Relaxed structures: Pnma NaMgF3(010) on Pm-3m SrMnO3(100)

1 cell of NaMgF3(010) on 1 of SrMnO3(100), with [100] along [011]; the film is strained by +1.7% and −1.6% in the plane and +0.1% along its normal. The learned potential PET-MAD placed the film on the substrate, for up to three pairs of terminations. DFT then relaxed up to 6 Å on each side of the interface, with the rest of the substrate held and the rest of the film rigid, and the same atoms of each slab alone.

The interface (30 F, 10 Mg, 12 Mn, 10 Na, 36 O and 12 Sr atoms), relaxed in r2SCAN+rVV10:
110
Lattice="5.358 0 0 0 5.358 0 0 0 53.76" pbc="T T F"
O 1.342 1.335 6.863
O 4.02 1.34 6.863
Mn 2.681 2.678 6.93
O 1.341 4.014 6.863
O 4.022 4.018 6.862
Mn 0.002 5.356 6.93
Sr 2.68 0.001 8.706
Sr 0.002 2.678 8.706
O 2.679 2.678 8.78
O 0.001 5.356 8.78
O 1.342 1.337 10.675
O 4.02 1.339 10.675
Mn 2.679 2.678 10.68
O 1.337 4.015 10.676
O 4.017 4.02 10.676
Mn 0.001 5.356 10.681
O 0 0 12.577
Sr 2.679 0 12.577
Sr 0 2.679 12.577
O 2.679 2.679 12.577
Mn 0 0 14.472
O 1.339 1.339 14.472
O 4.019 1.339 14.472
Mn 2.679 2.679 14.472
O 1.339 4.019 14.472
O 4.019 4.019 14.472
O 0 0 16.366
Sr 2.679 0 16.366
Sr 0 2.679 16.366
O 2.679 2.679 16.366
Mn 0 0 18.26
O 1.339 1.339 18.26
O 4.019 1.339 18.26
Mn 2.679 2.679 18.26
O 1.339 4.019 18.26
O 4.019 4.019 18.26
O 0 0 20.154
Sr 2.679 0 20.154
Sr 0 2.679 20.154
O 2.679 2.679 20.154
Mn 0 0 22.049
O 1.339 1.339 22.049
O 4.019 1.339 22.049
Mn 2.679 2.679 22.049
O 1.339 4.019 22.049
O 4.019 4.019 22.049
O 0 0.018 23.934
Sr 2.679 0.003 23.914
Sr 0 2.677 23.914
O 2.679 2.661 23.935
O 1.325 4.005 25.808
O 4.004 4.034 25.808
O 1.349 1.331 25.869
O 4.028 1.35 25.869
Mn 2.679 2.688 25.856
Mn 0 5.351 25.856
Sr 2.667 0.002 27.619
Sr 5.346 2.679 27.619
O 2.691 2.746 27.732
O 0.011 5.293 27.732
F 3.688 0.994 29.682
F 1.008 1.688 29.681
Mg 0.017 0.013 29.757
Mg 2.696 2.668 29.757
F 4.365 3.689 29.958
F 1.686 4.351 29.958
Na 2.9 0.025 31.705
F 5.255 0.356 31.709
F 2.574 2.325 31.709
Na 0.218 2.653 31.703
F 4.351 3.706 33.28
F 1.674 4.334 33.286
Mg 2.706 2.703 33.627
Mg 0.027 5.335 33.627
F 3.772 1.062 33.953
F 1.093 1.619 33.955
Na 2.443 0.062 35.525
Na 5.118 2.614 35.524
F 2.878 3.198 35.525
F 0.186 4.841 35.525
F 3.795 1.073 37.041
F 1.118 1.599 37.031
Mg 2.714 2.676 37.414
Mg 0.034 5.355 37.415
F 4.306 3.755 37.797
F 1.628 4.276 37.791
F 5.239 0.514 39.304
F 2.549 2.156 39.305
Na 0.306 2.739 39.306
Na 2.979 5.29 39.304
F 4.306 3.756 40.812
F 1.627 4.276 40.818
Mg 2.712 2.677 41.195
Mg 0.033 5.357 41.194
F 3.795 1.075 41.569
F 1.118 1.599 41.578
Na 2.444 0.057 43.082
Na 5.124 2.616 43.084
F 2.871 3.179 43.096
F 0.185 4.856 43.096
F 3.774 1.057 44.638
F 1.097 1.618 44.637
Mg 2.718 2.693 45.007
Mg 0.037 5.343 45.008
F 4.335 3.727 45.356
F 1.655 4.307 45.357
Na 2.995 0.106 46.737
Na 0.316 2.572 46.734
F 5.226 0.408 46.908
F 2.545 2.27 46.908

The strained slab of Pnma NaMgF3(010) alone (30 F, 10 Mg and 10 Na atoms), relaxed in r2SCAN+rVV10:
50
Lattice="5.358 0 0 0 5.358 0 0 0 30.72" pbc="T T F"
F 3.859 1.131 6.622
F 1.18 1.552 6.621
Mg 0.044 0.076 7.053
Mg 2.723 2.607 7.053
F 4.21 3.862 7.282
F 1.531 4.179 7.283
Na 0.253 2.77 8.823
Na 2.932 5.27 8.825
F 5.24 0.518 8.932
F 2.558 2.163 8.932
F 4.299 3.758 10.411
F 1.621 4.28 10.416
Mg 0.023 0 10.827
Mg 2.703 2.68 10.827
F 3.797 1.086 11.215
F 1.118 1.593 11.217
Na 2.442 0.062 12.723
Na 5.117 2.614 12.722
F 2.878 3.197 12.723
F 0.185 4.84 12.723
F 3.794 1.072 14.239
F 1.117 1.599 14.23
Mg 2.713 2.675 14.613
Mg 0.033 5.355 14.614
F 4.306 3.755 14.995
F 1.627 4.276 14.989
F 5.238 0.513 16.503
F 2.548 2.155 16.503
Na 0.306 2.738 16.504
Na 2.978 5.289 16.502
F 4.305 3.756 18.011
F 1.626 4.276 18.017
Mg 2.711 2.676 18.393
Mg 0.033 5.356 18.392
F 3.795 1.075 18.768
F 1.117 1.599 18.776
Na 2.443 0.056 20.28
Na 5.123 2.616 20.282
F 2.87 3.178 20.294
F 0.185 4.855 20.294
F 3.774 1.057 21.836
F 1.097 1.618 21.835
Mg 2.717 2.692 22.206
Mg 0.037 5.342 22.206
F 4.334 3.727 22.555
F 1.654 4.306 22.555
Na 2.994 0.106 23.935
Na 0.315 2.571 23.932
F 5.225 0.407 24.106
F 2.544 2.269 24.106

The interface (30 F, 10 Mg, 12 Mn, 10 Na, 36 O and 12 Sr atoms), relaxed in r2SCAN+rVV10:
110
Lattice="5.358 0 0 0 5.358 0 0 0 53.76" pbc="T T F"
O 2.679 2.677 6.738
O 0.002 5.356 6.738
Sr 2.681 0.001 6.873
Sr 0.004 2.681 6.873
O 1.341 1.337 8.647
O 4.02 1.339 8.646
Mn 2.68 2.678 8.611
O 1.339 4.015 8.647
O 4.018 4.019 8.647
Mn 0.001 5.357 8.611
O 5.357 0 10.539
O 2.679 2.679 10.539
Sr 2.678 0.001 10.557
Sr 5.357 2.68 10.556
Mn 0 0 12.441
O 1.339 1.339 12.441
O 4.019 1.339 12.441
Mn 2.679 2.679 12.441
O 1.339 4.019 12.441
O 4.019 4.019 12.441
O 0 0 14.336
Sr 2.679 0 14.336
Sr 0 2.679 14.336
O 2.679 2.679 14.336
Mn 0 0 16.23
O 1.339 1.339 16.23
O 4.019 1.339 16.23
Mn 2.679 2.679 16.23
O 1.339 4.019 16.23
O 4.019 4.019 16.23
O 0 0 18.124
Sr 2.679 0 18.124
Sr 0 2.679 18.124
O 2.679 2.679 18.124
Mn 0 0 20.019
O 1.339 1.339 20.019
O 4.019 1.339 20.019
Mn 2.679 2.679 20.019
O 1.339 4.019 20.019
O 4.019 4.019 20.019
O 0 0 21.913
Sr 2.679 0 21.913
Sr 0 2.679 21.913
O 2.679 2.679 21.913
Mn 0 0.008 23.803
O 1.339 1.34 23.769
O 4.018 1.339 23.772
Mn 2.679 2.671 23.803
O 1.339 4.018 23.838
O 4.018 4.019 23.841
Sr 2.676 0.001 25.734
O 0.004 0.102 25.703
O 2.675 2.577 25.702
Sr 5.355 2.678 25.735
O 1.315 3.994 27.486
O 3.993 4.043 27.478
Mn 2.686 2.686 27.55
Mn 0.007 5.35 27.551
O 1.37 1.309 27.708
O 4.049 1.37 27.702
Na 0.08 2.684 29.32
Na 2.756 5.347 29.309
F 2.655 2.948 29.468
F 5.319 5.086 29.468
F 1.757 0.986 31.114
F 4.437 1.685 31.125
Mg 0.072 0.033 31.431
Mg 2.751 2.636 31.431
F 1.149 3.741 31.699
F 3.829 4.285 31.708
F 0.231 0.477 33.334
F 2.9 2.188 33.334
Na 5.188 2.734 33.292
Na 2.511 5.29 33.294
F 1.153 3.747 34.86
F 3.834 4.274 34.85
Mg 2.75 2.671 35.234
Mg 0.072 5.35 35.233
F 1.665 1.072 35.616
F 4.344 1.593 35.61
Na 3.022 0.055 37.124
Na 0.337 2.606 37.123
F 2.597 3.188 37.123
F 5.265 4.83 37.124
F 1.664 1.073 38.632
F 4.343 1.593 38.637
Mg 2.749 2.673 39.013
Mg 0.07 5.351 39.014
F 1.154 3.75 39.389
F 3.834 4.273 39.397
F 0.236 0.514 40.904
F 2.902 2.157 40.904
Na 5.159 2.737 40.904
Na 2.476 5.289 40.903
F 1.156 3.759 42.417
F 3.836 4.271 42.411
Mg 2.743 2.675 42.798
Mg 0.064 5.356 42.798
F 1.656 1.08 43.211
F 4.335 1.593 43.206
F 2.604 3.19 44.692
F 5.28 4.842 44.694
Na 2.979 0.089 44.788
Na 0.302 2.588 44.782
F 1.577 1.181 46.352
F 4.255 1.496 46.354
Mg 2.77 2.752 46.569
Mg 0.091 5.284 46.568
F 1.233 3.814 47.011
F 3.912 4.223 47.014

The strained slab of Pnma NaMgF3(010) alone (30 F, 10 Mg and 10 Na atoms), relaxed in r2SCAN+rVV10:
50
Lattice="5.358 0 0 0 5.358 0 0 0 30.72" pbc="T T F"
F 2.577 3.074 6.612
F 5.256 4.945 6.612
Na 0.345 2.782 6.774
Na 3.026 5.237 6.775
F 1.714 1.024 8.183
F 4.393 1.636 8.185
Mg 0.079 0.004 8.509
Mg 2.757 2.656 8.509
F 1.136 3.726 8.877
F 3.816 4.292 8.877
F 0.233 0.486 10.426
F 2.907 2.173 10.426
Na 5.17 2.723 10.433
Na 2.492 5.294 10.431
F 3.836 4.271 11.946
F 1.155 3.745 11.956
Mg 2.752 2.669 12.33
Mg 0.074 5.348 12.329
F 1.667 1.069 12.712
F 4.346 1.59 12.706
Na 3.025 0.053 14.22
Na 0.339 2.604 14.218
F 2.599 3.186 14.219
F 5.267 4.828 14.22
F 1.666 1.071 15.727
F 4.345 1.59 15.733
Mg 2.751 2.671 16.109
Mg 0.072 5.349 16.11
F 1.156 3.747 16.484
F 3.836 4.271 16.493
F 0.239 0.512 18
F 2.904 2.155 18
Na 5.161 2.735 18
Na 2.478 5.287 17.998
F 1.158 3.757 19.513
F 3.838 4.268 19.507
Mg 2.745 2.672 19.894
Mg 0.066 5.353 19.894
F 1.658 1.077 20.307
F 4.338 1.59 20.302
F 2.607 3.188 21.788
F 5.282 4.84 21.79
Na 2.981 0.087 21.884
Na 0.304 2.586 21.878
F 1.579 1.179 23.448
F 4.258 1.493 23.45
Mg 2.772 2.75 23.665
Mg 0.093 5.282 23.664
F 1.235 3.812 24.107
F 3.914 4.221 24.11

The interface (30 F, 10 Mg, 12 Mn, 10 Na, 36 O and 12 Sr atoms), relaxed in r2SCAN+rVV10:
110
Lattice="5.358 0 0 0 5.358 0 0 0 53.76" pbc="T T F"
O 2.679 2.677 6.724
O 0.002 5.356 6.723
Sr 2.681 0.001 6.858
Sr 0.004 2.681 6.858
O 1.341 1.337 8.633
O 4.02 1.339 8.631
Mn 2.68 2.678 8.596
O 1.339 4.015 8.633
O 4.018 4.019 8.632
Mn 0.001 5.357 8.596
Sr 2.678 0.001 10.542
O 5.357 0 10.524
O 2.679 2.679 10.524
Sr 5.357 2.68 10.541
Mn 0 0 12.427
O 1.339 1.339 12.427
O 4.019 1.339 12.427
Mn 2.679 2.679 12.427
O 1.339 4.019 12.427
O 4.019 4.019 12.427
O 0 0 14.321
Sr 2.679 0 14.321
Sr 0 2.679 14.321
O 2.679 2.679 14.321
Mn 0 0 16.215
O 1.339 1.339 16.215
O 4.019 1.339 16.215
Mn 2.679 2.679 16.215
O 1.339 4.019 16.215
O 4.019 4.019 16.215
O 0 0 18.11
Sr 2.679 0 18.11
Sr 0 2.679 18.11
O 2.679 2.679 18.11
Mn 0 0 20.004
O 1.339 1.339 20.004
O 4.019 1.339 20.004
Mn 2.679 2.679 20.004
O 1.339 4.019 20.004
O 4.019 4.019 20.004
O 0 0 21.898
Sr 2.679 0 21.898
Sr 0 2.679 21.898
O 2.679 2.679 21.898
O 1.343 1.335 23.772
O 4.023 1.343 23.782
Mn 2.679 2.679 23.77
O 1.335 4.015 23.783
O 4.016 4.022 23.766
Mn 0 5.357 23.769
Sr 0 2.678 25.729
O 2.686 2.684 25.655
Sr 2.68 5.357 25.739
O 5.356 5.355 25.665
O 1.327 1.362 27.438
Mn 2.675 2.674 27.471
O 4.043 4.002 27.453
Mn 5.355 5.353 27.48
O 3.998 1.31 27.641
O 1.375 4.057 27.64
F 2.67 2.668 29.425
F 0.018 0.013 29.51
Mg 4.028 1.368 29.76
Mg 1.374 4.031 29.759
F 0.027 2.678 29.933
F 2.736 5.342 30.197
Na 1.524 1.459 31.676
F 3.821 1.777 31.729
F 1.322 3.763 31.735
Na 4.164 4.021 31.699
F 0.322 0.398 33.255
F 3.034 5.104 33.354
Mg 4.027 1.396 33.645
Mg 1.367 4.13 33.648
F 2.423 2.483 34.001
F 5.109 3.037 33.95
F 4.197 0.915 35.549
Na 1.096 1.495 35.549
Na 3.771 4.047 35.547
F 1.532 4.63 35.549
F 2.448 2.505 37.065
F 5.129 3.032 37.055
Mg 4.045 1.43 37.439
Mg 1.367 4.109 37.438
F 0.281 0.351 37.815
F 2.96 5.188 37.821
Na 1.632 1.364 39.327
F 3.892 1.946 39.328
F 1.202 3.588 39.329
Na 4.317 4.171 39.329
F 0.28 0.351 40.842
F 2.959 5.189 40.836
Mg 4.044 1.431 41.218
Mg 1.365 4.109 41.219
F 2.449 2.508 41.593
F 5.129 3.031 41.602
F 4.197 0.93 43.12
Na 1.097 1.489 43.106
Na 3.777 4.049 43.108
F 1.524 4.612 43.12
F 2.427 2.49 44.661
F 5.109 3.051 44.661
Mg 4.048 1.417 45.032
Mg 1.371 4.125 45.031
F 0.308 0.381 45.381
F 2.988 5.16 45.38
Na 1.648 1.539 46.76
Na 4.327 4.005 46.758
F 3.879 1.84 46.932
F 1.198 3.702 46.932
